Relaxed structures from a DFT study of a Si dangling bond (backed by three C) near the interface of SiO2 on 4H-SiC(11-20)

They can include metastable forms and reference structures, such as a clean host or a free molecule. Learned potentials proposed many of the starting structures, and made any amorphous part.

A reaction's end (C80H5O57Si106, net moment 1 μB), relaxed in HSE06:
248
Lattice="10.6618 0 0 0 10.0772 0 0.455 0.5969 26.1351" pbc="T T T"
H 4.661 0.886 0.257
C 8.103 2.114 0.545
Si 2.831 0.152 0.627
C 2.814 2.093 0.601
C 6.433 9.5 0.611
Si 8.125 0.207 0.727
Si 4.57 5.187 0.742
C 4.548 7.073 0.672
Si 6.344 7.61 0.678
Si 1.01 2.64 0.783
Si 6.336 2.732 0.8
C 0.929 4.533 0.797
C 6.336 4.598 0.842
Si 9.919 5.356 0.807
C 10.049 7.224 0.753
C 1.093 9.514 0.758
Si 1.176 7.67 0.904
Si 5.436 0.153 2.141
Si 0.132 0.168 2.229
Si 3.692 2.671 2.202
Si 9.019 2.728 2.155
C 7.272 7.105 2.235
Si 9.046 7.772 2.245
C 3.668 9.604 2.215
C 9.018 9.658 2.24
C 5.46 2.043 2.278
C 0.116 2.053 2.273
C 3.682 4.553 2.257
C 9.026 4.619 2.286
Si 1.909 5.161 2.303
Si 7.251 5.224 2.33
Si 3.717 7.708 2.263
C 1.982 7.029 2.386
C 8.131 2.088 3.731
C 6.353 9.62 3.721
Si 2.798 0.163 3.758
Si 8.124 0.195 3.764
C 2.791 2.057 3.75
Si 1.01 2.678 3.804
Si 6.35 2.683 3.798
C 1.015 4.559 3.83
C 6.348 4.572 3.828
Si 4.578 5.2 3.795
Si 9.911 5.213 3.819
C 4.613 7.097 3.784
C 9.916 7.114 3.792
Si 1.035 7.719 3.833
Si 6.378 7.736 3.772
C 1.026 9.608 3.772
Si 0.131 0.167 5.313
Si 5.463 0.166 5.283
C 0.125 2.058 5.332
C 5.46 2.059 5.324
Si 3.683 2.682 5.299
Si 9.015 2.693 5.299
C 3.687 4.572 5.326
C 9.018 4.58 5.34
Si 1.914 5.202 5.347
Si 7.243 5.21 5.345
C 7.254 7.106 5.315
Si 3.7 7.723 5.314
Si 9.024 7.735 5.322
C 3.688 9.612 5.298
C 9.012 9.625 5.304
C 1.923 7.098 5.355
Si 2.798 0.167 6.839
Si 8.126 0.173 6.842
C 2.793 2.061 6.837
C 8.124 2.067 6.841
C 4.586 7.1 6.845
Si 6.36 7.728 6.846
C 6.35 9.616 6.831
Si 1.016 2.686 6.867
Si 6.347 2.686 6.86
C 1.022 4.574 6.877
C 6.353 4.576 6.872
Si 4.579 5.206 6.859
Si 9.911 5.21 6.867
C 9.915 7.106 6.856
Si 1.029 7.727 6.873
C 1.02 9.616 6.852
C 5.457 2.063 8.395
C 10.786 2.065 8.407
Si 3.68 2.685 8.376
Si 9.012 2.69 8.386
C 3.69 4.574 8.393
C 9.021 4.579 8.394
Si 1.916 5.207 8.407
Si 7.246 5.209 8.399
C 1.921 7.103 8.401
C 7.252 7.104 8.38
Si 3.696 7.725 8.377
Si 9.025 7.73 8.388
C 3.684 9.613 8.377
C 9.013 9.619 8.38
Si 5.459 10.246 8.375
Si 10.79 10.249 8.39
C 2.785 2.058 9.902
C 8.117 2.066 9.922
Si 6.342 2.688 9.937
C 1.029 4.577 9.944
C 6.36 4.576 9.934
Si 4.585 5.204 9.926
Si 9.917 5.21 9.922
C 4.593 7.098 9.899
C 9.924 7.104 9.919
Si 1.033 7.73 9.931
Si 6.367 7.728 9.912
C 1.012 9.622 9.93
C 6.346 9.618 9.914
Si 2.79 10.243 9.915
Si 8.122 10.248 9.915
Si 1.012 2.689 9.95
Si 3.666 2.681 11.431
C 7.282 7.105 11.438
Si 3.705 7.714 11.425
C 9.006 9.623 11.448
Si 5.441 10.252 11.449
C 5.442 2.067 11.477
C 10.77 2.081 11.509
Si 9.001 2.692 11.459
C 3.696 4.563 11.459
C 9.034 4.58 11.453
Si 1.93 5.211 11.476
Si 7.257 5.209 11.462
C 1.931 7.104 11.457
Si 9.051 7.736 11.455
C 3.678 9.604 11.451
Si 10.781 10.259 11.47
C 2.732 2.036 12.908
C 4.652 7.037 12.893
Si 6.384 7.741 12.947
C 8.082 2.048 12.989
Si 6.328 2.688 13.031
C 1.081 4.623 13.046
C 6.378 4.572 13.014
Si 4.598 5.16 13.001
Si 9.95 5.233 12.964
C 9.956 7.115 12.996
Si 1.075 7.746 13.007
C 0.998 9.622 13.003
C 6.304 9.631 12.98
Si 2.764 10.234 12.983
Si 8.083 10.228 12.979
Si 1.014 2.725 13.059
Si 3.568 2.597 14.428
Si 8.976 2.734 14.434
Si 3.86 7.686 14.389
C 9.035 4.614 14.47
Si 7.285 5.305 14.489
C 2.078 7.211 14.525
C 7.261 7.164 14.494
Si 9.021 7.704 14.518
C 3.714 9.528 14.478
C 8.986 9.56 14.458
Si 10.695 10.22 14.503
C 5.355 2.045 14.557
C 10.72 2.041 14.588
C 3.724 4.5 14.583
Si 1.993 5.33 14.591
Si 5.444 10.225 14.567
H 8.493 9.936 15.361
H 2.876 2.087 15.627
O 4.759 7.273 15.725
O 6.43 5.013 15.85
O 0.961 5.065 15.816
O 9.699 6.926 15.84
O 3.057 9.485 15.784
O 6.199 9.472 15.82
O 5.476 2.694 15.852
Si 10.017 5.319 15.902
O 0.56 9.466 15.851
O 8.454 2.347 15.957
O 0.332 2.44 15.975
Si 4.991 4.28 15.98
Si 6.293 7.828 15.963
Si 1.786 8.414 15.951
Si 9.685 2.817 16.931
O 9.604 4.434 17.206
O 1.671 7.626 17.344
O 4.366 4.592 17.421
O 6.932 7.504 17.423
O 9.682 2.086 18.335
Si 1.723 7.804 18.944
Si 7.157 8.122 18.915
Si 4.545 4.276 18.985
O 8.598 8.871 18.981
O 3.294 8.053 19.235
O 5.849 9.047 19.16
O 3.991 2.815 19.298
O 0.617 8.922 19.339
O 6.104 4.323 19.378
O 3.726 10.442 19.643
O 1.389 6.483 19.826
Si 9.315 2.123 19.903
O 3.727 5.326 19.868
Si 4.403 9.026 19.873
Si 9.829 9.214 19.997
O 7.768 2.469 20.146
O 7.196 7.073 20.134
Si 3.307 1.751 20.267
O 1.717 1.989 20.275
O 9.678 0.668 20.447
O 10.172 3.206 20.733
Si 6.875 3.702 20.657
Si 2.456 5.711 20.778
Si 0.991 2.987 21.315
O 7.74 4.873 21.333
O 1.741 4.411 21.392
O 9.744 8.42 21.393
O 4.589 8.65 21.431
Si 7.178 6.359 21.583
O 3.732 1.799 21.82
O 5.827 3.244 21.774
O 3.019 6.608 22.007
O 5.661 6.366 22.157
Si 4.405 7.36 22.387
Si 5.012 2.217 22.69
O 8.113 7.021 22.72
O 1.012 2.324 22.8
Si 9.003 8.362 22.818
O 5.912 0.935 23.014
O 8.014 9.595 23.126
Si 7.212 0.66 23.931
O 4.392 7.854 23.92
O 8.082 2.026 23.967
O 10.134 8.283 23.978
O 4.535 2.908 24.06
O 10.039 3.774 24.076
Si 0.858 3.143 24.181
O 2.221 4.031 24.362
O 7.593 4.555 24.469
Si 8.648 3.304 24.781
Si 3.633 3.677 25.14
Si 3.949 8.319 25.389
Si 10.311 8.979 25.419
O 6.505 10.416 25.381
Si 7.77 5.785 25.536
O 7.447 7.401 25.485
O 3.839 9.952 25.473
O 9.165 10.12 25.54
O 0.763 2.455 25.648
O 4.322 5.095 25.554
O 0.978 9.947 25.551
O 9.377 5.64 25.709
O 2.465 7.716 25.727
H 6.019 2.886 25.761
H 1.908 5.528 26.061
